Relaxed surfaces of MoCo (P21/m)

Miller indices refer to the conventional cell with roughly a = 2.6 Å, b = 4.3 Å, c = 9.6 Å, beta = 96.1°. A slab's termination, or an adsorbate's site, needn't be the most stable one. Unless it was free, the lattice is the bulk crystal's, which may come from another functional.

A (001) slab (8 Co and 8 Mo atoms, net moment 14.5 μB), relaxed in r2SCAN with the first 8 atoms held:
16
Lattice="2.6024 0 0 0 4.3228 0 0 0 32.5306" pbc="T T F"
Mo 0.703 1.081 11.841
Mo 2.446 3.242 13.209
Mo 1.63 1.081 14.512
Co 0.743 3.242 15.685
Co 0.14 1.081 16.845
Co 1.982 3.242 17.76
Co 1.379 1.081 18.92
Mo 0.492 3.242 20.094
Co 1.296 1.081 7.54
Co 0.12 3.242 8.156
Co 2.552 1.081 9.443
Mo 1.473 3.242 10.49
Mo 2.289 1.081 21.412
Mo 1.424 3.242 22.769
Mo 0.635 1.081 24.084
Co 2.287 3.242 25.085

A (010) slab (12 Co and 12 Mo atoms, net moment 21.8 μB), relaxed in r2SCAN:
24
Lattice="2.6024 0 0 1.0277 9.5551 0 0 0 25.3871" pbc="T T F"
Mo 1.824 0.687 7.235
Mo 1.092 7.632 7.308
Co 0.852 3.13 7.354
Co 2.131 5.18 7.549
Mo 2.542 1.98 9.397
Mo 1.909 8.894 9.378
Co 2.828 6.436 9.454
Co 1.353 4.326 9.57
Mo 1.738 0.688 11.596
Co 0.792 3.145 11.628
Co 2.206 5.265 11.643
Mo 1.086 7.609 11.607
Co 1.424 4.29 13.744
Mo 2.545 1.946 13.78
Co 2.838 6.41 13.759
Mo 1.892 8.867 13.792
Co 2.277 5.229 15.817
Co 0.802 3.119 15.933
Mo 1.721 0.661 16.009
Mo 1.088 7.575 15.99
Co 1.499 4.375 17.838
Co 2.778 6.426 18.033
Mo 2.538 1.923 18.079
Mo 1.806 8.868 18.152

A (11-2) slab (20 Co and 20 Mo atoms, net moment 36.8 μB), relaxed in r2SCAN:
40
Lattice="5.0457 0 0 -2.1543 10.2032 0 0 0 23.3513" pbc="T T F"
Mo 2.326 1.478 7.379
Mo -0.473 2.832 7.401
Mo 0.054 0.193 7.455
Co 1.794 4.209 7.547
Mo 0.676 9.1 7.571
Co -1.008 5.492 7.726
Co 1.248 6.577 7.832
Co -1.651 7.816 7.874
Mo 0.979 2.298 9.444
Mo 3.295 3.652 9.465
Co 0.545 4.93 9.522
Mo 3.737 0.902 9.554
Mo -0.692 9.758 9.602
Co 2.722 6.204 9.681
Co -0.11 7.234 9.725
Co 2 8.519 9.764
Mo -0.352 3.038 11.636
Mo 1.926 4.38 11.613
Co -0.802 5.64 11.561
Mo 0.112 0.312 11.739
Mo 2.391 1.653 11.716
Co 1.363 6.909 11.668
Co -1.479 7.986 11.684
Co 0.686 9.255 11.79
Co 2.93 6.376 13.587
Co -0.006 7.661 13.626
Mo 0.576 5.137 13.75
Co 2.208 8.691 13.67
Mo 3.347 3.79 13.797
Co -0.661 9.965 13.829
Mo 3.789 1.039 13.886
Mo 1.059 2.394 13.908
Co 1.535 7.079 15.477
Co -1.364 8.318 15.519
Co 0.892 9.403 15.625
Co 0.244 0.483 15.804
Mo -0.792 5.795 15.78
Mo 1.984 4.499 15.897
Mo 2.511 1.86 15.95
Mo -0.287 3.213 15.973

A (102) slab (20 Co and 20 Mo atoms, net moment 37.4 μB), relaxed in r2SCAN:
40
Lattice="4.3228 0 0 0 11.408 0 0 0 23.4352" pbc="T T F"
Mo 3.242 6.951 7.343
Mo 1.081 8.501 7.301
Mo 3.242 10.119 7.314
Mo 1.081 0.224 7.416
Co 3.242 4.104 7.423
Co 3.242 1.638 7.574
Co 1.081 2.892 7.632
Co 1.081 5.361 7.615
Mo 3.242 8.645 9.439
Co 3.242 0.199 9.532
Mo 3.242 5.51 9.498
Mo 1.081 7.067 9.474
Mo 1.081 10.202 9.461
Co 3.242 2.75 9.596
Co 1.081 1.505 9.686
Co 1.081 4.013 9.715
Co 3.242 10.234 11.607
Co 3.242 1.349 11.681
Mo 1.081 5.63 11.731
Mo 3.242 7.234 11.705
Mo 1.081 8.744 11.678
Co 1.081 0.107 11.755
Co 1.081 2.63 11.828
Mo 3.242 4.12 11.758
Co 3.242 8.851 13.72
Co 3.242 11.359 13.749
Co 1.081 10.114 13.839
Co 1.081 1.257 13.903
Mo 1.081 7.354 13.938
Mo 3.242 2.662 13.974
Mo 1.081 4.219 13.996
Mo 3.242 5.797 13.961
Co 3.242 7.503 15.82
Co 3.242 9.972 15.803
Co 1.081 11.226 15.861
Mo 3.242 1.232 16.019
Co 1.081 8.76 16.013
Mo 1.081 2.745 16.122
Mo 3.242 4.363 16.135
Mo 1.081 5.913 16.092

A (10-2) slab (20 Co and 20 Mo atoms, net moment 37.5 μB), relaxed in r2SCAN:
40
Lattice="4.3228 0 0 0 10.4282 0 0 0 25.6088" pbc="T T F"
Mo 1.081 1.842 7.344
Mo 1.081 9.558 7.497
Co 1.081 4.635 7.755
Co 1.081 6.992 7.998
Mo 3.242 1.003 8.441
Co 3.242 3.679 8.45
Mo 3.242 8.652 8.681
Co 3.242 6.055 8.776
Mo 1.081 2.837 9.633
Mo 1.081 0.055 9.79
Co 1.081 5.5 9.945
Co 1.081 7.901 10.153
Co 3.242 4.625 10.799
Mo 3.242 1.995 10.929
Co 3.242 7.041 11.085
Mo 3.242 9.643 11.096
Mo 1.081 3.919 12.097
Co 1.081 6.516 12.225
Mo 1.081 1.114 12.267
Co 1.081 8.93 12.44
Co 3.242 5.667 13.168
Mo 3.242 3.055 13.342
Co 3.242 8.081 13.383
Mo 3.242 0.25 13.512
Mo 1.081 4.954 14.513
Co 1.081 7.557 14.523
Mo 1.081 2.175 14.679
Co 1.081 9.973 14.81
Co 3.242 6.697 15.456
Co 3.242 9.098 15.664
Mo 3.242 4.114 15.819
Mo 3.242 1.332 15.976
Co 1.081 8.542 16.833
Mo 1.081 5.946 16.928
Co 1.081 0.49 17.158
Mo 1.081 3.166 17.168
Co 3.242 7.606 17.611
Co 3.242 9.963 17.854
Mo 3.242 5.04 18.112
Mo 3.242 2.328 18.264

A (014) slab (24 Co and 24 Mo atoms, net moment 44.7 μB), relaxed in r2SCAN:
48
Lattice="2.6024 0 0 1.0277 19.7557 0 0 0 25.3754" pbc="T T F"
Co 2.366 1.62 7.331
Mo 2.542 18.832 7.294
Mo 1.759 16.293 7.391
Co 0.337 4.193 7.469
Mo 0.873 13.754 7.553
Co 1.14 6.558 7.708
Co 1.796 8.91 7.729
Mo 2.747 11.308 7.744
Mo 1.538 2.984 9.346
Mo 0.717 0.418 9.38
Co 2.394 5.502 9.43
Co 0.415 7.954 9.514
Mo 3.475 17.597 9.545
Co 1.779 12.64 9.735
Mo 2.664 15.063 9.682
Co 1.279 10.227 9.76
Mo 0.71 4.238 11.548
Mo 1.519 6.767 11.544
Mo 2.442 1.668 11.632
Co 2.442 9.22 11.595
Co 3.028 11.67 11.581
Mo 2.651 18.893 11.725
Co 1.184 14.004 11.769
Co 1.79 16.431 11.754
Mo 1.526 10.537 13.65
Co 2.386 13 13.621
Co 2.993 15.427 13.607
Mo 0.708 8.007 13.744
Co 0.707 0.455 13.781
Mo 1.631 2.908 13.831
Mo 2.439 5.437 13.828
Co 1.149 17.761 13.794
Co 2.398 16.79 15.641
Co 2.898 19.204 15.616
Mo 1.513 14.368 15.693
Mo 0.702 11.834 15.83
Co 0.131 1.721 15.861
Co 0.756 4.173 15.946
Mo 1.611 6.691 16.029
Mo 2.432 9.257 15.995
Co 1.353 0.765 17.647
Mo 1.43 18.122 17.631
Co 2.009 3.117 17.668
Mo 3.303 15.677 17.823
Co 2.812 5.482 17.907
Co 0.783 8.055 18.044
Mo 2.418 13.138 17.985
Mo 1.635 10.598 18.081

A (013) slab (20 Co and 20 Mo atoms, net moment 37.5 μB), relaxed in r2SCAN:
40
Lattice="2.6024 0 0 1.0277 16.1084 0 0 0 26.8556" pbc="T T F"
Co 1.613 0.84 7.73
Co 2.254 14.584 7.706
Mo 2.695 3.172 8.086
Mo 0.863 5.612 8.199
Mo 1.774 8.144 8.374
Mo 2.562 10.675 8.632
Co 0.918 13.093 8.988
Co 1.222 15.773 9.393
Co 1.254 1.828 9.949
Co 1.75 4.213 10.232
Mo 2.665 6.615 10.482
Mo 0.893 9.13 10.693
Mo 1.788 11.692 10.92
Mo 2.54 14.239 11.179
Co 2.414 0.575 11.623
Co 0.381 3.005 11.928
Co 1.162 5.284 12.419
Co 1.809 7.674 12.724
Mo 2.67 10.117 13.031
Mo 0.871 12.651 13.318
Mo 1.731 15.191 13.538
Mo 1.507 1.616 13.825
Co 2.368 4.059 14.131
Co 0.413 6.449 14.437
Co 1.194 8.729 14.928
Co 1.763 11.158 15.233
Mo 2.664 13.603 15.676
Mo 2.389 0.041 15.936
Mo 0.682 2.603 16.163
Mo 1.512 5.118 16.374
Co 2.427 7.521 16.624
Co 2.923 9.905 16.907
Co 1.381 12.069 17.463
Co 1.685 14.749 17.868
Mo 1.615 1.058 18.223
Mo 2.403 3.589 18.482
Mo 0.711 6.121 18.657
Mo 1.482 8.561 18.77
Co 2.564 10.893 19.125
Co 2.951 13.257 19.15

A (11-1) slab (40 Co and 40 Mo atoms, net moment 74.2 μB), relaxed in r2SCAN:
80
Lattice="5.0457 0 0 -1.6242 19.2997 0 0 0 25.9494" pbc="T T F"
Co 0.338 4.679 7.773
Co 2.603 5.566 8.03
Co -0.354 6.822 8.339
Mo 2.013 8.092 8.253
Mo 1.248 17.756 8.287
Mo -0.756 9.394 8.382
Mo -1.596 19.052 8.367
Mo 2.289 0.958 8.545
Co -1.187 16.479 8.458
Mo 1.505 10.634 8.572
Mo 4.566 2.328 8.868
Mo 3.765 11.978 8.89
Co 1.853 3.571 9.182
Co 1.021 13.247 9.282
Co 4.053 4.82 9.718
Co 3.23 14.485 9.673
Co 0.479 15.469 9.929
Co 1.248 5.829 9.99
Co 3.336 7.065 10.324
Mo 0.658 8.309 10.385
Co 2.495 16.712 10.35
Mo -0.167 17.956 10.37
Mo 2.934 9.627 10.602
Mo 2.118 19.279 10.609
Mo 0.987 1.344 10.776
Mo 0.168 11 10.781
Mo 3.285 2.661 11.088
Mo 2.472 12.309 11.078
Co 0.557 3.891 11.377
Co -0.273 13.556 11.355
Co 2.708 5.107 11.825
Co 1.899 14.762 11.779
Co -0.907 15.784 12.025
Co -0.117 6.127 12.055
Co 1.207 17.005 12.436
Co 2.025 7.348 12.451
Mo -0.698 8.583 12.631
Mo -1.511 18.235 12.624
Mo 2.39 0.249 12.877
Mo 1.578 9.899 12.875
Mo 4.694 1.621 13.072
Mo 3.882 11.27 13.075
Mo 1.925 2.935 13.325
Mo 1.112 12.587 13.319
Co 4.253 4.165 13.513
Co 3.435 13.822 13.498
Co 1.321 5.386 13.924
Co 0.531 15.043 13.894
Co 2.752 16.062 14.124
Co 3.561 6.408 14.17
Co 0.687 7.614 14.595
Co -0.143 17.279 14.572
Mo 2.988 8.861 14.871
Mo 2.174 18.508 14.861
Mo 1.051 0.526 15.173
Mo 0.246 10.17 15.168
Mo 3.342 1.891 15.341
Mo 2.526 11.543 15.348
Mo 0.581 3.214 15.58
Co 2.965 4.457 15.599
Mo -0.244 12.861 15.564
Co 2.123 14.104 15.625
Co -0.065 5.701 16.02
Co -0.834 15.341 15.96
Co 1.406 16.349 16.231
Co 2.23 6.685 16.276
Co -0.607 7.923 16.667
Co -1.438 17.599 16.767
Mo 1.695 9.192 17.059
Mo 0.894 18.841 17.081
Mo 4.795 0.912 17.404
Mo 3.955 10.536 17.377
Co 1.601 4.691 17.491
Mo 2.01 2.117 17.582
Mo 1.17 11.776 17.568
Co 0.768 14.347 17.611
Mo 4.212 3.414 17.662
Mo 3.446 13.078 17.696
Co 2.857 15.604 17.92
Co 0.076 16.491 18.176

A (10-1) slab (20 Co and 20 Mo atoms, net moment 37.2 μB), relaxed in r2SCAN:
40
Lattice="4.3228 0 0 0 9.684 0 0 0 26.8809" pbc="T T F"
Mo 3.242 7.721 7.501
Mo 3.242 0.764 7.795
Co 1.081 4.575 7.894
Co 3.242 3.437 8.437
Co 1.081 6.823 8.553
Mo 1.081 9.343 8.7
Co 3.242 5.675 9.078
Mo 1.081 2.322 9.194
Mo 3.242 8.157 9.852
Mo 3.242 1.211 10.248
Co 1.081 4.878 10.189
Co 3.242 3.822 10.861
Co 1.081 7.151 11.01
Mo 1.081 0.036 11.377
Co 3.242 6.094 11.684
Mo 1.081 2.785 11.86
Mo 3.242 8.591 12.451
Co 1.081 5.304 12.667
Mo 3.242 1.642 12.895
Co 3.242 4.235 13.367
Co 1.081 7.565 13.514
Mo 1.081 0.474 13.986
Co 3.242 6.496 14.214
Mo 1.081 3.209 14.43
Mo 3.242 9.015 15.021
Co 1.081 5.705 15.197
Mo 3.242 2.08 15.503
Co 3.242 4.649 15.871
Co 1.081 7.978 16.02
Mo 1.081 0.905 16.633
Co 3.242 6.922 16.692
Mo 1.081 3.642 17.029
Mo 3.242 9.477 17.687
Co 1.081 6.125 17.803
Mo 3.242 2.457 18.181
Co 3.242 4.977 18.327
Co 1.081 8.362 18.444
Co 3.242 7.224 18.987
Mo 1.081 1.352 19.086
Mo 1.081 4.079 19.38

A (110) slab (20 Co and 20 Mo atoms, net moment 36.6 μB), relaxed in r2SCAN:
40
Lattice="5.0457 0 0 0.5301 9.5956 0 0 0 25.9514" pbc="T T F"
Co 0.951 6.371 7.773
Mo 3.424 7.639 7.86
Mo 0.577 8.896 8.217
Mo 2.298 0.408 8.668
Co 0.357 4.179 8.698
Co 2.611 4.987 9.04
Mo 4.58 1.685 9.266
Co 4.618 6.136 9.657
Co 1.871 2.815 9.869
Mo 1.992 7.337 9.921
Mo 4.283 8.59 10.463
Co 4.025 3.909 10.637
Mo 0.993 0.283 10.929
Co 1.257 4.844 11.104
Mo 3.294 1.496 11.516
Co 3.354 5.952 11.766
Co 0.56 2.63 12.039
Mo 0.644 7.107 12.192
Mo 2.919 8.332 12.726
Co 2.692 3.715 12.758
Mo 4.695 0.036 13.225
Co 4.922 4.653 13.194
Mo 1.925 1.261 13.759
Co 2.009 5.738 13.912
Co 4.26 2.416 14.185
Mo 4.32 6.872 14.436
Co 1.311 3.524 14.848
Mo 1.575 8.085 15.023
Co 3.589 4.459 15.314
Mo 3.861 9.373 15.488
Mo 0.576 1.031 16.03
Co 0.698 5.553 16.082
Co 2.996 2.232 16.294
Mo 3.034 6.683 16.685
Co 5.003 3.381 16.912
Co 2.212 4.189 17.254
Mo 5.316 7.96 17.283
Mo 2.521 9.068 17.735
Mo 4.19 0.729 18.091
Co 1.618 1.997 18.179
